Relaxed structures: R-3m NaInS2(10-14) on Fd-3m Ge(110)

3 cells of NaInS2(10-14) on 4 of Ge(110), with [20-2-1] along [1-10]; the film is strained by +1.3% and −0.9% in the plane and +0.2% along its normal. The learned potential PET-MAD placed the film on the substrate, for up to three pairs of terminations. DFT then relaxed up to 6 Å on each side of the interface, with the rest of the substrate held and the rest of the film rigid, and the same atoms of each slab alone.

The interface (88 Ge, 8 H, 21 In, 21 Na and 42 S atoms), relaxed in r2SCAN+rVV10:
180
Lattice="8.0016 0 0 0 11.316 0 0 0 53.76" pbc="T T F"
H 0.011 1.942 6.584
H 4.012 1.942 6.584
H 2.002 5.136 6.58
H 6.002 5.136 6.58
H 0.011 7.6 6.584
H 4.012 7.6 6.584
H 2.002 10.794 6.58
H 6.002 10.794 6.58
Ge 0.004 2.852 7.826
Ge 4.005 2.852 7.826
Ge 2.004 4.229 7.826
Ge 6.005 4.229 7.826
Ge 0.004 8.509 7.826
Ge 4.005 8.509 7.826
Ge 2.004 9.887 7.826
Ge 6.005 9.887 7.826
Ge 2.004 0.001 9.797
Ge 6.005 0.001 9.797
Ge 0.004 1.418 9.797
Ge 4.005 1.418 9.797
Ge 2.004 5.659 9.797
Ge 6.005 5.659 9.797
Ge 0.004 7.076 9.797
Ge 4.005 7.076 9.797
Ge 0.002 2.829 11.8
Ge 4.003 2.829 11.8
Ge 2.003 4.246 11.799
Ge 6.004 4.246 11.799
Ge 0.002 8.487 11.8
Ge 4.003 8.487 11.8
Ge 2.003 9.904 11.799
Ge 6.004 9.904 11.799
Ge 2 0 13.8
Ge 6.001 0 13.8
Ge 0 1.414 13.8
Ge 4.001 1.414 13.8
Ge 2 5.658 13.8
Ge 6.001 5.658 13.8
Ge 0 7.073 13.8
Ge 4.001 7.073 13.8
Ge 0 2.829 15.8
Ge 4.001 2.829 15.8
Ge 2 4.244 15.8
Ge 6.001 4.244 15.8
Ge 0 8.487 15.8
Ge 4.001 8.487 15.8
Ge 2 9.902 15.8
Ge 6.001 9.902 15.8
Ge 2 0 17.801
Ge 6.001 0 17.801
Ge 0 1.414 17.801
Ge 4.001 1.414 17.801
Ge 2 5.658 17.801
Ge 6.001 5.658 17.801
Ge 0 7.073 17.801
Ge 4.001 7.073 17.801
Ge 0 2.829 19.801
Ge 4.001 2.829 19.801
Ge 2 4.244 19.801
Ge 6.001 4.244 19.801
Ge 0 8.487 19.801
Ge 4.001 8.487 19.801
Ge 2 9.902 19.801
Ge 6.001 9.902 19.801
Ge 2 0 21.802
Ge 6.001 0 21.802
Ge 0 1.414 21.802
Ge 4.001 1.414 21.802
Ge 2 5.658 21.802
Ge 6.001 5.658 21.802
Ge 0 7.073 21.802
Ge 4.001 7.073 21.802
Ge 5.984 9.807 23.725
Ge 3.996 2.836 23.81
Ge 7.995 2.882 23.789
Ge 2.01 4.281 23.841
Ge 5.977 4.262 23.79
Ge 0.006 8.448 23.813
Ge 2.008 9.859 23.766
Ge 3.984 8.411 23.872
Ge 1.982 0.076 25.635
Ge 6.029 11.241 25.635
Ge 7.948 1.381 25.713
Ge 4.055 1.353 25.773
Ge 7.965 6.968 25.831
Ge 2.013 5.619 25.93
Ge 5.961 5.551 25.864
Ge 4.007 7.05 25.984
Ge 7.859 8.836 27.371
Ge 4.092 2.799 27.741
Ge 7.896 2.792 27.697
Ge 4.032 8.871 27.746
Ge 1.919 10.068 27.65
Ge 1.98 4.037 27.797
Ge 6.019 10.308 27.893
Ge 6.016 4.386 28.018
S 3.837 1.734 29.895
S 0.077 1.812 29.905
In 1.82 11.167 30.045
Na 6.045 7.112 30.079
S 3.903 8.935 30.156
In 2.064 3.783 30.447
S 0.162 9.071 30.646
Na 6.009 11.219 30.552
Na 5.96 3.624 30.719
S 3.88 5.518 30.749
S 0.169 5.549 30.813
In 2.091 7.286 30.864
S 1.95 11.196 32.797
S 1.959 3.494 33.13
Na 4.12 1.687 33.197
In 0.131 9.208 33.225
Na 4.193 9.215 33.168
In 0.145 5.484 33.333
S 6.349 11.153 33.345
In 0.203 1.682 33.404
S 6.342 3.506 33.415
Na 4.162 5.467 33.392
S 2.03 7.429 33.403
S 6.303 7.351 33.467
S 0.153 1.693 35.967
S 0.153 5.465 35.967
S 0.153 9.237 35.967
S 4.49 1.66 36.141
Na 2.32 3.564 36.054
In 6.323 3.561 36.052
S 4.49 5.432 36.141
Na 2.32 7.336 36.054
In 6.323 7.333 36.052
S 4.49 9.204 36.141
Na 2.32 11.108 36.054
In 6.323 11.105 36.052
S 6.296 3.579 38.712
S 6.296 7.351 38.712
S 6.296 11.123 38.712
Na 0.462 1.678 38.799
In 4.465 1.675 38.797
Na 0.462 5.45 38.799
In 4.465 5.447 38.797
Na 0.462 9.222 38.799
In 4.465 9.219 38.797
S 2.632 3.546 38.886
S 2.632 7.318 38.886
S 2.632 11.09 38.886
S 4.438 1.693 41.457
In 2.607 3.561 41.542
Na 6.606 3.564 41.544
S 4.438 5.465 41.457
In 2.607 7.333 41.542
Na 6.606 7.336 41.544
S 4.438 9.237 41.457
In 2.607 11.105 41.542
Na 6.606 11.108 41.544
S 0.774 1.66 41.631
S 0.774 5.432 41.631
S 0.774 9.204 41.631
S 2.568 3.555 44.219
S 2.568 7.327 44.219
S 2.568 11.099 44.219
In 0.756 1.668 44.302
Na 4.719 1.669 44.337
S 6.898 3.553 44.268
In 0.756 5.44 44.302
Na 4.719 5.441 44.337
S 6.898 7.325 44.268
In 0.756 9.212 44.302
Na 4.719 9.213 44.337
S 6.898 11.097 44.268
In 6.742 3.556 46.808
In 6.742 7.328 46.808
In 6.742 11.1 46.808
S 0.607 1.667 46.957
S 0.607 5.439 46.957
S 0.607 9.211 46.957
Na 2.859 3.551 47.084
Na 2.859 7.324 47.084
Na 2.859 11.096 47.084
S 5.071 1.671 47.229
S 5.071 5.442 47.229
S 5.071 9.215 47.229

The strained slab of R-3m NaInS2(10-14) alone (21 In, 21 Na and 42 S atoms), relaxed in r2SCAN+rVV10:
84
Lattice="8.0016 0 0 0 11.316 0 0 0 30.24" pbc="T T F"
S 3.789 1.563 6.688
S 3.789 5.335 6.688
S 3.789 9.107 6.688
Na 6.001 3.45 6.837
Na 6.001 7.222 6.837
Na 6.001 10.993 6.837
S 0.251 1.567 6.965
S 0.251 5.339 6.965
S 0.251 9.111 6.965
In 2.119 3.451 7.113
In 2.119 7.223 7.113
In 2.119 10.995 7.113
In 0.105 1.565 9.618
Na 4.14 1.564 9.583
In 0.105 5.337 9.618
Na 4.14 5.336 9.583
In 0.105 9.109 9.618
Na 4.14 9.108 9.583
S 1.964 3.45 9.653
S 6.293 3.451 9.701
S 1.964 7.222 9.653
S 6.293 7.223 9.701
S 1.964 10.994 9.653
S 6.293 10.995 9.701
S 0.084 1.575 12.29
S 0.084 5.347 12.29
S 0.084 9.119 12.29
Na 2.252 3.445 12.377
In 6.254 3.442 12.375
Na 2.252 7.217 12.377
In 6.254 7.214 12.375
Na 2.252 10.989 12.377
In 6.254 10.986 12.375
S 4.421 1.542 12.464
S 4.421 5.314 12.464
S 4.421 9.086 12.464
S 6.228 3.461 15.035
S 6.228 7.233 15.035
S 6.228 11.005 15.035
Na 0.394 1.559 15.122
In 4.396 1.556 15.12
Na 0.394 5.331 15.122
In 4.396 5.328 15.12
Na 0.394 9.103 15.122
In 4.396 9.1 15.12
S 2.563 3.428 15.209
S 2.563 7.2 15.209
S 2.563 10.972 15.209
S 4.37 1.575 17.78
S 4.37 5.347 17.78
S 4.37 9.119 17.78
In 2.538 3.442 17.865
Na 6.537 3.445 17.867
In 2.538 7.214 17.865
Na 6.537 7.217 17.867
In 2.538 10.986 17.865
Na 6.537 10.989 17.867
S 0.705 1.542 17.954
S 0.705 5.314 17.954
S 0.705 9.086 17.954
S 2.499 3.437 20.542
S 2.499 7.208 20.542
S 2.499 10.98 20.542
In 0.687 1.549 20.625
S 6.829 3.435 20.591
In 0.687 5.321 20.625
S 6.829 7.207 20.591
In 0.687 9.093 20.625
S 6.829 10.979 20.591
Na 4.651 1.55 20.66
Na 4.651 5.322 20.66
Na 4.651 9.094 20.66
In 6.673 3.437 23.131
In 6.673 7.209 23.131
In 6.673 10.981 23.131
S 0.539 1.548 23.28
S 0.539 5.32 23.28
S 0.539 9.092 23.28
Na 2.791 3.433 23.407
Na 2.791 7.205 23.407
Na 2.791 10.977 23.407
S 5.003 1.552 23.552
S 5.003 5.324 23.552
S 5.003 9.096 23.552
